Relaxed surfaces of NdNiSn (Pnma)

Miller indices refer to the conventional cell with roughly a = 7.4 Å, b = 4.5 Å, c = 7.7 Å. A slab's termination, or an adsorbate's site, needn't be the most stable one. Unless it was free, the lattice is the bulk crystal's, which may come from another functional.

A (101) slab (8 Nd, 8 Ni and 8 Sn atoms), relaxed in RPBE:
24
Lattice="4.6281 0 0 0 10.8484 0 0 0 24.4123" pbc="T T F"
Nd 3.471 9.739 7.924
Sn 3.471 2.214 7.996
Nd 1.157 4.443 7.985
Ni 1.157 7.735 8.513
Sn 3.471 6.614 8.771
Ni 1.157 1.332 8.894
Ni 3.471 4.28 10.067
Sn 1.157 9.795 10.078
Sn 1.157 3.283 10.977
Ni 3.471 8.752 10.965
Nd 3.471 1.033 11.066
Nd 1.157 6.628 11.193
Nd 3.471 4.22 13.219
Nd 1.157 9.815 13.346
Ni 1.157 2.096 13.447
Sn 3.471 7.565 13.436
Sn 3.471 1.054 14.334
Ni 1.157 6.569 14.345
Ni 3.471 9.516 15.519
Sn 1.157 4.235 15.641
Ni 3.471 3.113 15.899
Nd 3.471 6.405 16.427
Sn 1.157 8.634 16.417
Nd 1.157 1.109 16.488

A (101) slab with H added as an adsorbate (1 H, 16 Nd, 16 Ni and 16 Sn atoms), relaxed in RPBE with the first 26 atoms held:
49
Lattice="9.2562 0 0 0 10.8484 0 0 0 24.4123" pbc="T T F"
Sn 3.471 2.214 6.746
Sn 8.099 2.214 6.746
Nd 1.157 4.443 6.735
Nd 5.785 4.443 6.735
Nd 3.471 9.739 6.674
Nd 8.099 9.739 6.674
Ni 1.157 7.735 7.263
Ni 5.785 7.735 7.263
Sn 3.471 6.614 7.521
Sn 8.099 6.614 7.521
Ni 1.157 1.332 7.644
Ni 5.785 1.332 7.644
Ni 3.471 4.28 8.817
Ni 8.099 4.28 8.817
Sn 1.157 9.795 8.828
Sn 5.785 9.795 8.828
Sn 1.157 3.283 9.727
Sn 5.785 3.283 9.727
Ni 3.471 8.752 9.715
Ni 8.099 8.752 9.715
Nd 3.471 1.033 9.816
Nd 8.099 1.033 9.816
Nd 1.157 6.628 9.943
Nd 5.785 6.628 9.943
Nd 3.471 4.22 11.969
Nd 8.099 4.22 11.969
Nd 1.15 9.832 12.1
Nd 5.792 9.832 12.1
Ni 1.171 2.098 12.198
Ni 5.772 2.098 12.198
Sn 3.471 7.573 12.172
Sn 8.099 7.573 12.193
Sn 8.099 1.108 13.047
Ni 1.153 6.559 13.093
Ni 5.789 6.559 13.093
Sn 3.471 1.043 13.155
Ni 3.471 9.459 14.238
Ni 8.099 9.548 14.237
Sn 1.132 4.203 14.333
Sn 5.81 4.203 14.333
Ni 3.471 3.136 14.653
Ni 8.099 3.059 14.92
Nd 3.471 6.382 15.149
Sn 1.142 8.615 15.146
Sn 5.801 8.615 15.146
Nd 8.099 6.353 15.182
Nd 1.054 1.12 15.305
Nd 5.888 1.12 15.305
H 8.099 2.006 16.136

A (101) slab with CH3 added as an adsorbate (1 C, 3 H, 16 Nd, 16 Ni and 16 Sn atoms), relaxed in RPBE with the first 26 atoms held:
52
Lattice="9.2562 0 0 0 10.8484 0 0 0 24.4123" pbc="T T F"
Sn 3.471 2.214 6.746
Sn 8.099 2.214 6.746
Nd 1.157 4.443 6.735
Nd 5.785 4.443 6.735
Nd 3.471 9.739 6.674
Nd 8.099 9.739 6.674
Ni 1.157 7.735 7.263
Ni 5.785 7.735 7.263
Sn 3.471 6.614 7.521
Sn 8.099 6.614 7.521
Ni 1.157 1.332 7.644
Ni 5.785 1.332 7.644
Ni 3.471 4.28 8.817
Ni 8.099 4.28 8.817
Sn 1.157 9.795 8.828
Sn 5.785 9.795 8.828
Sn 1.157 3.283 9.727
Sn 5.785 3.283 9.727
Ni 3.471 8.752 9.715
Ni 8.099 8.752 9.715
Nd 3.471 1.033 9.816
Nd 8.099 1.033 9.816
Nd 1.157 6.628 9.943
Nd 5.785 6.628 9.943
Nd 3.471 4.22 11.969
Nd 8.099 4.22 11.969
Nd 1.175 9.839 12.099
Nd 5.767 9.839 12.099
Ni 1.151 2.123 12.218
Ni 5.791 2.122 12.218
Sn 3.471 7.567 12.185
Sn 8.099 7.582 12.178
Sn 8.099 1.044 13.128
Sn 3.471 1.119 13.078
Ni 1.155 6.554 13.086
Ni 5.787 6.554 13.087
Ni 3.471 9.527 14.216
Ni 8.099 9.484 14.243
Sn 1.196 4.189 14.325
Sn 5.746 4.188 14.325
Ni 8.099 3.12 14.648
Ni 3.471 3.036 15.041
Nd 8.099 6.361 15.146
Sn 1.158 8.611 15.14
Sn 5.784 8.611 15.14
Nd 3.471 6.371 15.168
Nd 1.228 1.109 15.307
Nd 5.714 1.109 15.307
C 3.471 1.98 16.829
H 3.472 0.859 16.902
H 2.61 2.306 17.452
H 4.329 2.308 17.453

A (101) slab with CH3 added as an adsorbate (1 C, 3 H, 16 Nd, 16 Ni and 16 Sn atoms), relaxed in RPBE with the first 26 atoms held:
52
Lattice="9.2562 0 0 0 10.8484 0 0 0 24.4123" pbc="T T F"
Sn 3.471 2.214 6.746
Sn 8.099 2.214 6.746
Nd 1.157 4.443 6.735
Nd 5.785 4.443 6.735
Nd 3.471 9.739 6.674
Nd 8.099 9.739 6.674
Ni 1.157 7.735 7.263
Ni 5.785 7.735 7.263
Sn 3.471 6.614 7.521
Sn 8.099 6.614 7.521
Ni 1.157 1.332 7.644
Ni 5.785 1.332 7.644
Ni 3.471 4.28 8.817
Ni 8.099 4.28 8.817
Sn 1.157 9.795 8.828
Sn 5.785 9.795 8.828
Sn 1.157 3.283 9.727
Sn 5.785 3.283 9.727
Ni 3.471 8.752 9.715
Ni 8.099 8.752 9.715
Nd 3.471 1.033 9.816
Nd 8.099 1.033 9.816
Nd 1.157 6.628 9.943
Nd 5.785 6.628 9.943
Nd 3.471 4.22 11.969
Nd 8.099 4.22 11.969
Nd 1.19 9.842 12.109
Nd 5.751 9.842 12.107
Ni 1.192 2.08 12.167
Ni 5.749 2.081 12.164
Sn 3.471 7.561 12.183
Sn 8.099 7.585 12.171
Sn 8.097 1.059 12.989
Ni 1.153 6.547 13.087
Ni 5.788 6.546 13.084
Sn 3.473 1.078 13.281
Ni 3.469 9.452 14.239
Ni 8.099 9.516 14.222
Sn 1.178 4.205 14.365
Sn 5.764 4.201 14.361
Ni 8.101 3.169 14.527
Ni 3.47 3.177 14.755
Sn 1.149 8.606 15.141
Sn 5.79 8.603 15.136
Nd 3.47 6.385 15.175
Nd 8.098 6.381 15.153
Nd 0.813 1.077 15.406
Nd 6.134 1.072 15.416
C 8.051 1.364 17.284
H 7.317 2.142 17.594
H 7.761 0.421 17.792
H 8.96 1.703 17.828

A (101) slab (16 Nd, 16 Ni and 16 Sn atoms), relaxed in RPBE with the first 26 atoms held:
48
Lattice="9.2562 0 0 0 10.8484 0 0 0 24.4123" pbc="T T F"
Sn 3.471 2.214 6.746
Sn 8.099 2.214 6.746
Nd 1.157 4.443 6.735
Nd 5.785 4.443 6.735
Nd 3.471 9.739 6.674
Nd 8.099 9.739 6.674
Ni 1.157 7.735 7.263
Ni 5.785 7.735 7.263
Sn 3.471 6.614 7.521
Sn 8.099 6.614 7.521
Ni 1.157 1.332 7.644
Ni 5.785 1.332 7.644
Ni 3.471 4.28 8.817
Ni 8.099 4.28 8.817
Sn 1.157 9.795 8.828
Sn 5.785 9.795 8.828
Sn 1.157 3.283 9.727
Sn 5.785 3.283 9.727
Ni 3.471 8.752 9.715
Ni 8.099 8.752 9.715
Nd 3.471 1.033 9.816
Nd 8.099 1.033 9.816
Nd 1.157 6.628 9.943
Nd 5.785 6.628 9.943
Nd 3.471 4.22 11.969
Nd 8.099 4.22 11.969
Nd 1.157 9.819 12.093
Nd 5.785 9.818 12.093
Ni 1.157 2.095 12.194
Ni 5.785 2.095 12.194
Sn 3.471 7.571 12.183
Sn 8.099 7.57 12.184
Sn 3.471 1.058 13.085
Sn 8.099 1.057 13.086
Ni 1.158 6.568 13.09
Ni 5.784 6.568 13.09
Ni 3.471 9.513 14.254
Ni 8.099 9.514 14.256
Sn 1.157 4.235 14.381
Sn 5.785 4.235 14.381
Ni 3.471 3.117 14.652
Ni 8.099 3.118 14.651
Nd 1.158 1.113 15.236
Nd 5.784 1.113 15.236
Nd 3.471 6.399 15.175
Nd 8.099 6.399 15.175
Sn 1.157 8.63 15.156
Sn 5.785 8.63 15.156
